Relaxed structures: Fm-3m Rb2S(111) on P42/m La2Pd2O5(110)

2 cells of Rb2S(111) on 1 of La2Pd2O5(110), with [10-1] along [001]; the film is strained by +2.8% and −0.1% in the plane and −1.2% along its normal. The learned potential PET-MAD placed the film on the substrate, for up to three pairs of terminations. DFT then relaxed up to 6 Å on each side of the interface, with the rest of the substrate held and the rest of the film rigid, and the same atoms of each slab alone.

The interface (20 La, 50 O, 20 Pd, 20 Rb and 10 S atoms), relaxed in r2SCAN+rVV10:
120
Lattice="5.6108 0 0 0 9.4439 0 0 0 60.48" pbc="T T F"
La 5.61 5.403 7.834
O 1.379 3.662 8.445
O 4.235 3.664 8.444
Pd 2.806 5.02 8.938
O 1.386 6.418 9.342
O 4.229 6.42 9.339
La 2.805 1.714 9.675
Pd 0 3.331 9.93
O 1.459 0.063 10.353
O 4.153 0.066 10.358
Pd 5.61 6.051 10.821
La 2.808 7.794 10.99
O 1.374 2.885 11.336
O 4.239 2.888 11.336
Pd 2.805 4.304 11.703
La 0.002 0.679 12.001
O 1.433 5.707 12.204
O 4.176 5.708 12.204
O 1.452 8.47 13.201
O 4.162 8.474 13.201
La 5.61 3.951 13.325
Pd 2.805 0.453 13.703
O 1.36 1.863 14.086
O 4.251 1.863 14.086
La 2.805 6.471 14.312
Pd 0 8.094 14.599
O 1.403 4.722 15.052
O 4.208 4.722 15.052
Pd 0 1.349 15.505
La 2.805 2.973 15.792
O 1.36 7.581 16.018
O 4.251 7.581 16.018
Pd 2.805 8.991 16.402
La 0 5.462 16.801
O 1.445 0.966 16.915
O 4.165 0.966 16.915
O 1.445 3.756 17.911
O 4.165 3.756 17.911
La 0 8.704 18.025
Pd 2.805 5.175 18.424
O 1.36 6.585 18.808
O 4.251 6.585 18.808
La 2.805 1.748 19.034
Pd 0 3.372 19.321
O 1.403 0 19.774
O 4.208 0 19.774
Pd 0 6.072 20.227
La 2.805 7.695 20.514
O 1.36 2.859 20.74
O 4.251 2.859 20.74
Pd 2.805 4.269 21.123
La 0 0.74 21.523
O 1.445 5.688 21.637
O 4.165 5.688 21.637
O 1.445 8.478 22.633
O 4.165 8.478 22.633
La 0 3.982 22.747
Pd 2.805 0.453 23.146
O 1.36 1.863 23.53
O 4.251 1.863 23.53
La 2.805 6.471 23.756
Pd 0 8.094 24.043
O 1.403 4.722 24.496
O 4.208 4.722 24.496
Pd 0 1.349 24.949
La 2.805 2.973 25.236
O 1.36 7.581 25.462
O 4.251 7.581 25.462
Pd 2.805 8.991 25.846
La 0 5.493 26.214
O 1.449 0.971 26.359
O 4.162 0.971 26.359
O 1.442 3.755 27.349
O 4.169 3.755 27.349
La 0 8.748 27.518
Pd 2.805 5.162 27.849
O 1.379 6.587 28.213
O 4.232 6.587 28.213
La 2.805 1.654 28.525
Pd 0 3.389 28.733
O 1.441 9.375 29.231
O 4.17 9.375 29.231
Pd 0 6.13 29.604
La 2.805 7.707 29.922
O 1.4 2.948 30.175
O 4.211 2.948 30.175
Pd 2.805 4.378 30.533
O 1.409 5.78 31.052
O 4.201 5.78 31.052
Rb 0 0.512 31.456
La 0 4.04 31.762
Rb 2.806 5.963 33.539
S 2.806 9.087 33.528
S 0 4.388 34.517
Rb 0 7.841 34.832
Rb 2.806 2.567 34.992
Rb 2.806 9.021 37.21
Rb 0.001 4.325 37.601
S 2.807 2.761 38.348
S 0.002 7.483 38.348
Rb 5.61 1.2 39.433
Rb 2.805 5.922 39.433
Rb 2.808 2.748 41.669
Rb 0.002 7.47 41.669
S 0.002 1.187 42.751
S 2.807 5.909 42.751
Rb 5.61 4.348 43.835
Rb 2.805 9.07 43.835
Rb 0.002 1.174 46.071
Rb 2.808 5.896 46.071
S 0.002 4.335 47.154
S 2.807 9.057 47.154
Rb 2.805 2.774 48.238
Rb 5.61 7.496 48.238
Rb 0.005 4.304 50.472
Rb 2.811 9.026 50.472
S 2.81 2.744 51.594
S 0.005 7.466 51.594
Rb 5.61 1.176 52.714
Rb 2.804 5.898 52.714

The strained slab of Fm-3m Rb2S(111) alone (20 Rb and 10 S atoms), relaxed in r2SCAN+rVV10:
30
Lattice="5.6108 0 0 0 9.4439 0 0 0 33.6" pbc="T T F"
Rb 5.61 1.175 6.847
Rb 2.805 5.897 6.847
S 5.609 4.321 7.978
S 2.804 9.043 7.978
Rb 2.807 2.767 9.084
Rb 0.001 7.489 9.084
Rb 0.003 4.302 11.331
Rb 2.809 9.024 11.331
S 2.809 2.741 12.387
S 0.003 7.463 12.387
Rb 0.001 1.18 13.472
Rb 2.806 5.902 13.472
Rb 2.809 2.728 15.708
Rb 0.004 7.449 15.708
S 0.003 1.167 16.79
S 2.809 5.889 16.79
Rb 0.001 4.328 17.874
Rb 2.806 9.05 17.874
Rb 0.004 1.154 20.11
Rb 2.809 5.876 20.11
S 0.003 4.315 21.193
S 2.809 9.037 21.193
Rb 2.806 2.754 22.277
Rb 0.001 7.476 22.277
Rb 0.007 4.284 24.511
Rb 2.813 9.006 24.511
S 2.812 2.724 25.633
S 0.006 7.446 25.633
Rb 0.001 1.156 26.753
Rb 2.806 5.878 26.753

The interface (20 La, 50 O, 20 Pd, 20 Rb and 10 S atoms), relaxed in r2SCAN+rVV10:
120
Lattice="5.6108 0 0 0 9.4439 0 0 0 57.6" pbc="T T F"
O 1.453 3.623 6.593
O 4.158 3.625 6.594
La 5.61 8.304 6.748
Pd 2.804 5.053 6.987
O 1.409 6.567 7.372
O 4.201 6.567 7.368
La 2.806 1.966 7.622
Pd 0 3.375 7.925
O 1.38 9.398 8.121
O 4.235 9.397 8.13
Pd 5.609 6.077 8.772
La 2.805 7.661 9.083
O 1.378 2.851 9.375
O 4.235 2.854 9.374
Pd 2.804 4.278 9.754
La 0.001 0.751 10.044
O 1.435 5.715 10.193
O 4.174 5.717 10.192
O 1.434 8.496 11.163
O 4.178 8.498 11.164
La -0.001 3.983 11.311
Pd 2.805 0.453 11.69
O 1.36 1.863 12.074
O 4.251 1.863 12.074
La 2.805 6.471 12.3
Pd 0 8.094 12.587
O 1.403 4.722 13.04
O 4.208 4.722 13.04
Pd 0 1.349 13.493
La 2.805 2.973 13.78
O 1.36 7.581 14.006
O 4.251 7.581 14.006
Pd 2.805 8.991 14.389
La 0 5.462 14.789
O 1.445 0.966 14.903
O 4.165 0.966 14.903
O 1.445 3.756 15.899
O 4.165 3.756 15.899
La 0 8.704 16.013
Pd 2.805 5.175 16.412
O 1.36 6.585 16.796
O 4.251 6.585 16.796
La 2.805 1.748 17.022
Pd 0 3.372 17.309
O 1.403 0 17.762
O 4.208 0 17.762
Pd 0 6.072 18.215
La 2.805 7.695 18.502
O 1.36 2.859 18.728
O 4.251 2.859 18.728
Pd 2.805 4.269 19.111
La 0 0.74 19.51
O 1.445 5.688 19.625
O 4.165 5.688 19.625
O 1.445 8.478 20.621
O 4.165 8.478 20.621
La 0 3.982 20.735
Pd 2.805 0.453 21.134
O 1.36 1.863 21.518
O 4.251 1.863 21.518
La 2.805 6.471 21.744
Pd 0 8.094 22.031
O 1.403 4.722 22.484
O 4.208 4.722 22.484
Pd 0 1.349 22.937
La 2.805 2.973 23.224
O 1.36 7.581 23.45
O 4.251 7.581 23.45
Pd 2.805 8.991 23.833
La 0 5.456 24.224
O 1.442 0.956 24.358
O 4.169 0.956 24.358
O 1.437 3.724 25.355
O 4.172 3.725 25.354
La 5.61 8.723 25.479
Pd 2.804 5.153 25.787
O 1.363 6.584 26.122
O 4.246 6.584 26.122
La 2.804 1.803 26.491
Pd 5.609 3.397 26.799
O 1.393 0.027 27.338
O 4.216 0.027 27.337
Pd 5.609 6.106 27.588
La 2.805 7.537 27.768
O 1.399 2.905 28.204
O 4.208 2.905 28.204
Pd 2.804 4.403 28.562
La 5.609 1.037 28.859
O 1.462 5.878 28.951
O 4.146 5.878 28.951
Rb 5.607 4.197 30.602
Rb 2.795 7.319 31.149
S 5.601 9.41 31.546
S 2.798 4.66 32.628
Rb 2.796 1.554 32.94
Rb 5.602 6.171 33.447
Rb 5.599 0.034 35.435
Rb 2.794 4.653 35.76
S 2.794 1.524 36.632
S 5.6 6.246 36.632
Rb 5.597 3.085 37.716
Rb 2.792 7.807 37.716
Rb 2.795 1.537 39.952
Rb 5.6 6.259 39.952
S 5.6 3.098 41.034
S 2.794 7.82 41.034
Rb 2.792 4.659 42.118
Rb 5.597 9.381 42.118
Rb 5.6 3.111 44.354
Rb 2.795 7.833 44.354
S 2.794 4.672 45.437
S 5.6 9.394 45.437
Rb 2.792 1.511 46.521
Rb 5.597 6.233 46.521
Rb 2.798 4.703 48.755
Rb 5.604 9.425 48.755
S 2.797 1.541 49.877
S 5.603 6.263 49.877
Rb 5.597 3.109 50.997
Rb 2.792 7.831 50.997
